Relaxed crystal structures

CeLu (R-3m), relaxed in r2SCAN:
{"group": "R-3m", "cell": {"a": 3.436, "c": 66.619}, "sites": [["Ce", "6c", 0, 0, 0.0616], ["Ce", "6c", 0, 0, 0.3539], ["Lu", "6c", 0, 0, 0.1457], ["Lu", "6c", 0, 0, 0.2291]]}
